Relaxed surfaces of TiLiO2 (I41/amd)

Miller indices refer to the conventional cell with roughly a = 4.0 Å, c = 8.6 Å. A slab's termination, or an adsorbate's site, needn't be the most stable one. Unless it was free, the lattice is the bulk crystal's, which may come from another functional.

A (001) slab (12 Li, 24 O and 12 Ti atoms), relaxed in r2SCAN:
48
Lattice="5.7198 0 0 0 5.7194 0 0 0 25.2589" pbc="T T F"
O 1.518 1.414 7.347
O 4.381 1.412 7.322
Li 0.09 2.842 7.321
O 1.521 4.272 7.322
O 4.378 4.274 7.347
Li 2.95 5.702 7.321
Ti 2.946 2.847 7.512
Ti 0.086 5.706 7.512
Ti 1.519 1.414 9.436
Ti 4.379 4.274 9.436
Li 4.377 1.415 9.504
O 0.089 2.844 9.479
O 2.949 2.844 9.474
Li 1.518 4.275 9.504
O 0.09 5.704 9.474
O 2.949 5.704 9.479
O 1.519 1.417 11.562
O 4.376 1.414 11.579
Ti 0.082 2.84 11.591
Li 2.948 2.845 11.589
O 1.516 4.274 11.579
O 4.379 4.277 11.562
Li 0.089 5.705 11.589
Ti 2.942 5.7 11.591
O 0.115 0.012 13.696
O 2.978 0.016 13.68
Li 1.546 1.444 13.67
Ti 4.412 1.449 13.668
O 0.118 2.876 13.68
O 2.975 2.872 13.696
Ti 1.552 4.309 13.668
Li 4.406 4.304 13.67
Ti 0.115 0.016 15.823
Li 2.976 0.015 15.755
O 1.545 1.445 15.784
O 4.405 1.445 15.78
Li 0.117 2.875 15.755
Ti 2.975 2.876 15.823
O 1.545 4.305 15.78
O 4.405 4.305 15.784
Ti 1.548 1.443 17.747
Ti 4.408 4.302 17.747
O 0.116 0.015 17.912
O 2.973 0.018 17.937
Li 4.404 1.447 17.938
O 0.113 2.878 17.937
O 2.976 2.875 17.912
Li 1.544 4.307 17.938

A (100) slab (24 Li, 48 O and 24 Ti atoms), relaxed in r2SCAN:
96
Lattice="8.0887 0 0 -0.0444 8.4339 0 0 0 24.8323" pbc="T T F"
O 4.021 4.075 7.238
O 8.065 4.075 7.238
Li 4.004 6.482 7.249
Li 8.048 6.482 7.249
Li 1.978 8.284 7.228
Li 6.022 8.284 7.228
O 0 0.082 7.29
O 4.045 0.082 7.29
O 2.006 2.239 7.259
O 6.05 2.239 7.259
O 1.982 6.237 7.312
O 6.026 6.237 7.312
Ti 4.03 2.017 7.473
Ti 8.074 2.017 7.473
Ti 1.997 4.311 7.456
Ti 6.042 4.311 7.456
Ti 0.01 0.015 9.336
O 2.029 0.021 9.333
Ti 4.055 0.015 9.336
O 6.073 0.021 9.333
O 3.998 6.343 9.341
O 8.042 6.343 9.341
Li 2.008 2.1 9.405
O 4.029 2.122 9.399
Li 6.053 2.1 9.405
O 8.074 2.122 9.399
O 2.001 4.241 9.398
Li 4.021 4.246 9.396
O 6.045 4.241 9.398
Li 8.065 4.246 9.396
Ti 1.971 6.359 9.356
Ti 6.016 6.359 9.356
O 0.005 0.029 11.386
Li 2.025 0.026 11.379
O 4.049 0.029 11.386
Li 6.069 0.026 11.379
O 2.001 2.135 11.416
Ti 4.018 2.135 11.441
O 6.046 2.135 11.416
Ti 8.062 2.135 11.441
O -0.013 4.226 11.401
Ti 2.013 4.211 11.398
O 4.031 4.226 11.401
Ti 6.057 4.211 11.398
O 1.983 6.322 11.415
Li 4.005 6.34 11.403
O 6.028 6.322 11.415
Li 8.05 6.34 11.403
Ti 0.014 0.048 13.392
O 2.031 0.048 13.416
Ti 4.059 0.048 13.392
O 6.075 0.048 13.416
O 4.028 2.154 13.446
O 8.072 2.154 13.446
Li -0.018 4.277 13.43
O 2.005 4.295 13.417
Li 4.027 4.277 13.43
O 6.049 4.295 13.417
Ti 1.975 6.406 13.434
O 4.001 6.391 13.432
Ti 6.019 6.406 13.434
O 8.045 6.391 13.432
Li 2.007 2.157 13.453
Li 6.051 2.157 13.453
O 0.003 0.061 15.434
Li 2.024 0.083 15.427
O 4.047 0.061 15.434
Li 6.068 0.083 15.427
Li -0.033 6.371 15.436
O 1.987 6.376 15.434
Li 4.011 6.371 15.436
O 6.032 6.376 15.434
O 2.003 2.162 15.499
Ti 4.022 2.168 15.496
O 6.048 2.162 15.499
Ti 8.066 2.168 15.496
O -0.01 4.274 15.491
Ti 2.017 4.258 15.476
O 4.034 4.274 15.491
Ti 6.061 4.258 15.476
Ti 0.002 0.166 17.359
Ti 4.047 0.166 17.359
Ti 1.99 6.306 17.376
Ti 6.035 6.306 17.376
O 4.032 2.101 17.542
O 8.076 2.101 17.542
O 2.006 4.38 17.52
O 6.051 4.38 17.52
Li 2.01 2.333 17.604
Li 6.054 2.333 17.604
Li -0.016 4.135 17.583
Li 4.028 4.135 17.583
O -0.033 6.542 17.595
O 4.011 6.542 17.595
O 1.982 8.378 17.574
O 6.027 8.378 17.574
